Relaxed structures: F-43m CdTe(110) on F-43m ScPtSb(110)

3 cells of CdTe(110) on 3 of ScPtSb(110), with [1-1-2] along [1-1-2]; the film is strained by −2.9% and −2.9% in the plane and +3.1% along its normal. The learned potential PET-MAD placed the film on the substrate, for up to three pairs of terminations. DFT then relaxed up to 6 Å on each side of the interface, with the rest of the substrate held and the rest of the film rigid, and the same atoms of each slab alone.

The interface (30 Cd, 30 Pt, 30 Sb, 30 Sc and 30 Te atoms), relaxed in r2SCAN+rVV10:
150
Lattice="4.482 6.3384 0 -8.9639 6.3384 0 0 0 57.6" pbc="T T F"
Sb -6.72 6.236 6.59
Sb -2.238 6.236 6.59
Sb 2.244 6.236 6.59
Sc -2.238 3.084 6.869
Sc -6.72 9.422 6.869
Sc -2.238 9.422 6.869
Pt 0.001 1.497 6.952
Pt -4.481 7.836 6.952
Pt 0.001 7.836 6.952
Sb -4.482 3.183 9.021
Sb 0 3.183 9.021
Pt -2.244 4.739 9.018
Pt 2.238 4.739 9.018
Sc -4.481 6.318 9.002
Sc 0.001 6.318 9.002
Sb -4.482 9.521 9.021
Pt -2.244 11.078 9.018
Sc -4.481 12.657 9.002
Pt 0 1.585 11.254
Sc -2.241 3.169 11.254
Sc 2.241 3.169 11.254
Sb -6.723 6.338 11.254
Sb -2.241 6.338 11.254
Sb 2.241 6.338 11.254
Pt -4.482 7.923 11.254
Pt 0 7.923 11.254
Sc -2.241 9.508 11.254
Sc 0 0 13.495
Sb -4.482 3.169 13.495
Sb 0 3.169 13.495
Pt -6.723 4.754 13.495
Pt -2.241 4.754 13.495
Pt 2.241 4.754 13.495
Sc -4.482 6.338 13.495
Sc 0 6.338 13.495
Sb -4.482 9.508 13.495
Pt 0 1.585 15.736
Sc -2.241 3.169 15.736
Sc 2.241 3.169 15.736
Sb -6.723 6.338 15.736
Sb -2.241 6.338 15.736
Sb 2.241 6.338 15.736
Pt -4.482 7.923 15.736
Pt 0 7.923 15.736
Sc -2.241 9.508 15.736
Sc 0 0 17.977
Sb -4.482 3.169 17.977
Sb 0 3.169 17.977
Pt -6.723 4.754 17.977
Pt -2.241 4.754 17.977
Pt 2.241 4.754 17.977
Sc -4.482 6.338 17.977
Sc 0 6.338 17.977
Sb -4.482 9.508 17.977
Pt 0 1.585 20.218
Sc -2.241 3.169 20.218
Sc 2.241 3.169 20.218
Sb -6.723 6.338 20.218
Sb -2.241 6.338 20.218
Sb 2.241 6.338 20.218
Pt -4.482 7.923 20.218
Pt 0 7.923 20.218
Sc -2.241 9.508 20.218
Sb 0 3.157 22.447
Pt -2.235 4.76 22.442
Sb -4.487 9.51 22.448
Sc -4.488 12.652 22.434
Pt -6.717 4.752 22.451
Pt 2.228 4.757 22.462
Sc -4.475 6.34 22.453
Sc -0.001 6.346 22.474
Sb 0 9.502 22.469
Pt -0.008 1.513 24.651
Sc -2.229 3.148 24.655
Sc 2.245 3.174 24.705
Sb 2.218 6.329 24.711
Sb -6.709 6.372 24.663
Sb -2.229 6.359 24.674
Pt -4.474 7.921 24.672
Sc -2.271 9.514 24.706
Pt 0.001 7.931 24.762
Sb -0.082 3.14 26.806
Sb -4.434 3.356 26.836
Pt -6.724 4.774 26.783
Pt -2.256 4.844 26.816
Pt 2.245 4.787 26.867
Sc 4.473 6.327 26.915
Sc -4.441 6.464 26.987
Sb -4.527 9.462 27.014
Sc 0.003 6.326 27.056
Te -6.409 6.431 29.204
Cd -1.86 5.531 29.324
Cd -2.739 9.871 29.271
Cd 0.608 2.22 29.392
Te -0.377 8.288 29.418
Te 1.379 4.916 29.505
Te -0.868 1.401 31.696
Cd -3.351 2.671 31.737
Cd -5.021 6.997 31.681
Te -4.041 9.631 31.756
Cd 2.779 5.082 31.908
Te -2.729 5.402 31.924
Cd 0.377 1.747 34.148
Te 1.202 4.416 34.148
Cd -1.117 5.972 34.148
Te -6.268 6.529 34.148
Te -0.292 8.642 34.148
Cd -2.611 10.198 34.148
Te -1.039 1.247 36.526
Cd -3.358 2.803 36.526
Cd 2.618 4.916 36.526
Te -2.533 5.473 36.526
Cd -4.852 7.029 36.526
Te -4.027 9.698 36.526
Cd 0.377 1.747 38.904
Te 1.202 4.416 38.904
Cd -1.117 5.972 38.904
Te -6.268 6.529 38.904
Te -0.292 8.642 38.904
Cd -2.611 10.198 38.904
Te -1.039 1.247 41.282
Cd -3.358 2.803 41.283
Cd 2.618 4.916 41.283
Te -2.533 5.473 41.282
Cd -4.852 7.029 41.283
Te -4.027 9.698 41.282
Cd 0.377 1.747 43.661
Te 1.202 4.416 43.661
Cd -1.117 5.972 43.661
Te -6.268 6.529 43.661
Te -0.292 8.642 43.661
Cd -2.611 10.198 43.661
Te -1.039 1.247 46.039
Cd -3.358 2.803 46.039
Cd 2.618 4.916 46.039
Te -2.533 5.473 46.039
Cd -4.852 7.029 46.039
Te -4.027 9.698 46.039
Te 1.138 4.393 48.346
Te -6.332 6.505 48.346
Te -0.356 8.618 48.346
Cd 0.291 1.716 48.51
Cd -1.203 5.942 48.51
Cd -2.697 10.167 48.51
Cd -2.903 2.96 50.184
Cd 3.073 5.073 50.184
Cd -4.397 7.185 50.184
Te -0.87 1.302 51.025
Te -2.364 5.527 51.025
Te -3.858 9.753 51.025

The strained slab of F-43m CdTe(110) alone (30 Cd and 30 Te atoms), relaxed in r2SCAN+rVV10:
60
Lattice="4.482 6.3384 0 -8.9639 6.3384 0 0 0 35.84" pbc="T T F"
Te 1.357 4.479 6.988
Te -6.113 6.591 6.988
Te -0.136 8.705 6.988
Cd 0.82 1.912 7.83
Cd -0.673 6.138 7.83
Cd -2.167 10.362 7.829
Cd -3.456 2.78 9.5
Cd 2.52 4.894 9.5
Cd -4.95 7.006 9.5
Te -1.114 1.232 9.666
Te -2.607 5.457 9.666
Te -4.102 9.684 9.666
Cd 0.37 1.757 11.975
Te 1.195 4.426 11.975
Cd -1.124 5.982 11.975
Te -6.275 6.539 11.975
Te -0.299 8.651 11.975
Cd -2.618 10.208 11.975
Te -1.046 1.257 14.353
Cd -3.365 2.813 14.354
Cd 2.611 4.926 14.354
Te -2.54 5.482 14.353
Cd -4.859 7.039 14.354
Te -4.034 9.708 14.353
Cd 0.37 1.757 16.732
Te 1.195 4.426 16.732
Cd -1.124 5.982 16.732
Te -6.275 6.539 16.732
Te -0.299 8.651 16.732
Cd -2.618 10.208 16.732
Te -1.046 1.257 19.11
Cd -3.365 2.813 19.11
Cd 2.611 4.926 19.11
Te -2.54 5.482 19.11
Cd -4.859 7.039 19.11
Te -4.034 9.708 19.11
Cd 0.37 1.757 21.488
Te 1.195 4.426 21.488
Cd -1.124 5.982 21.488
Te -6.275 6.539 21.488
Te -0.299 8.651 21.488
Cd -2.618 10.208 21.488
Te -1.046 1.257 23.866
Cd -3.365 2.813 23.866
Cd 2.611 4.926 23.866
Te -2.54 5.482 23.866
Cd -4.859 7.039 23.866
Te -4.034 9.708 23.866
Te 1.13 4.402 26.173
Te -6.339 6.515 26.173
Te -0.364 8.628 26.173
Cd 0.284 1.726 26.338
Cd -1.21 5.952 26.338
Cd -2.704 10.177 26.338
Cd -2.91 2.97 28.012
Cd 3.065 5.082 28.012
Cd -4.404 7.195 28.012
Te -0.878 1.311 28.852
Te -2.372 5.537 28.852
Te -3.866 9.763 28.852
